Relaxed point defects in Hf5C4N (Immm)

Each is one defect in a periodic cell, named by the atoms that it adds and removes. Nearby atoms may have rearranged, and its site needn't be the most stable one. Unless it was free, the lattice is the bulk crystal's, which may come from another functional.

One Hf vacancy (C24Hf29N6), relaxed in r2SCAN:
59
Lattice="-3.2684 -9.2295 0 -9.8051 0 0 4.9025 -2.3074 -8.1729" pbc="T T T"
N 1.642 -9.252 -8.164
N -1.635 -9.23 -8.166
Hf -4.902 -6.901 -8.166
Hf -4.903 -2.326 -8.153
N -4.905 -4.615 -8.146
N -1.74 -4.612 -8.07
N 1.74 -4.622 -8.069
C -3.273 -6.918 -6.552
C 0.001 -6.918 -6.571
Hf 0 -4.617 -6.586
C -3.269 -2.303 -6.566
C -0.003 -2.324 -6.595
C 3.268 -2.306 -6.567
Hf -6.536 -9.236 -6.526
Hf -3.263 -9.225 -6.536
Hf -0.007 -9.234 -6.529
C -6.535 -6.926 -6.541
Hf -6.533 -4.612 -6.505
Hf -3.273 -4.615 -6.503
C -1.64 -9.225 -4.953
C -8.175 -9.238 -4.921
C -4.894 -9.229 -4.945
Hf -8.164 -6.912 -4.898
Hf -4.91 -6.932 -4.887
Hf -1.636 -6.918 -4.898
C -4.901 -4.602 -4.88
C -1.627 -4.623 -4.928
C 1.623 -4.621 -4.928
Hf -1.633 -2.311 -4.915
Hf 1.632 -2.312 -4.914
Hf -4.903 -2.306 -4.842
Hf -3.269 -9.244 -3.274
Hf -0.002 -4.605 -3.286
C -6.619 -2.302 -3.322
C -3.189 -2.31 -3.321
Hf -9.777 -9.268 -3.246
Hf -6.568 -9.274 -3.24
C -9.811 -6.906 -3.245
C -6.537 -6.923 -3.246
C -3.264 -6.941 -3.238
Hf -6.509 -4.571 -3.235
Hf -3.295 -4.574 -3.236
C 0 -2.307 -3.248
Hf -8.167 -6.913 -1.654
Hf -4.909 -6.933 -1.651
Hf -1.634 -6.923 -1.653
Hf -8.117 -2.302 -1.665
Hf -1.69 -2.313 -1.662
C -4.917 -9.259 -1.622
C -11.427 -9.242 -1.624
C -8.174 -9.12 -1.615
C -4.901 -4.727 -1.595
C -8.16 -4.587 -1.608
C -1.647 -4.604 -1.609
N -9.814 -6.899 0
Hf -6.507 -4.558 -0.029
Hf -3.297 -4.567 -0.024
Hf -6.513 -0.057 -0.034
Hf -3.295 -0.06 -0.035

One N vacancy (C24Hf30N5), relaxed in r2SCAN:
59
Lattice="-3.2684 -9.2295 0 -9.8051 0 0 4.9025 -2.3074 -8.1729" pbc="T T T"
Hf -1.633 -11.42 -8.171
Hf -1.624 -2.31 -8.172
C -6.538 -6.92 -6.562
C -3.269 -6.922 -6.559
C 0.002 -6.917 -6.564
C -3.268 -2.305 -6.559
C 0.003 -2.309 -6.563
C 3.266 -2.313 -6.563
Hf -6.528 -9.238 -6.499
Hf -3.277 -9.221 -6.503
Hf 0 -9.228 -6.487
Hf -6.481 -4.61 -6.468
Hf -3.269 -4.616 -6.519
Hf -0.056 -4.619 -6.466
C -8.17 -9.232 -4.931
C -4.903 -9.229 -4.932
C -1.636 -9.23 -4.929
Hf -8.169 -6.917 -4.917
Hf -4.897 -6.931 -4.903
Hf -1.642 -6.931 -4.902
C -4.916 -4.616 -4.941
C -1.622 -4.613 -4.939
C 1.634 -4.612 -4.937
Hf -4.896 -2.295 -4.906
Hf -1.64 -2.3 -4.907
Hf 1.633 -2.317 -4.918
Hf -9.811 -9.221 -3.27
Hf -6.539 -9.235 -3.255
Hf -3.26 -9.221 -3.271
Hf -6.543 -4.628 -3.267
Hf -3.267 -4.605 -3.255
Hf 0.005 -4.622 -3.266
C -9.805 -6.923 -3.241
C -6.538 -6.919 -3.242
C -3.267 -6.921 -3.244
C -6.523 -2.306 -3.232
C -3.268 -2.31 -3.235
C -0.013 -2.309 -3.234
Hf -8.179 -6.914 -1.674
Hf -4.902 -6.924 -1.686
Hf -1.625 -6.931 -1.67
Hf -8.17 -2.306 -1.654
Hf -4.959 -2.312 -1.705
Hf -1.578 -2.303 -1.707
C -11.439 -9.229 -1.614
C -8.169 -9.231 -1.61
C -4.904 -9.235 -1.609
C -8.172 -4.617 -1.614
C -4.9 -4.609 -1.61
C -1.637 -4.613 -1.609
N -9.805 -6.922 0
N -6.54 -6.944 0
N -3.265 -6.9 0
Hf -3.27 -4.731 -0.002
Hf -9.815 -4.612 -0.001
Hf -6.526 -4.607 0
N -9.799 -2.306 0
N -6.543 -2.308 0
Hf -0.01 -0.008 0
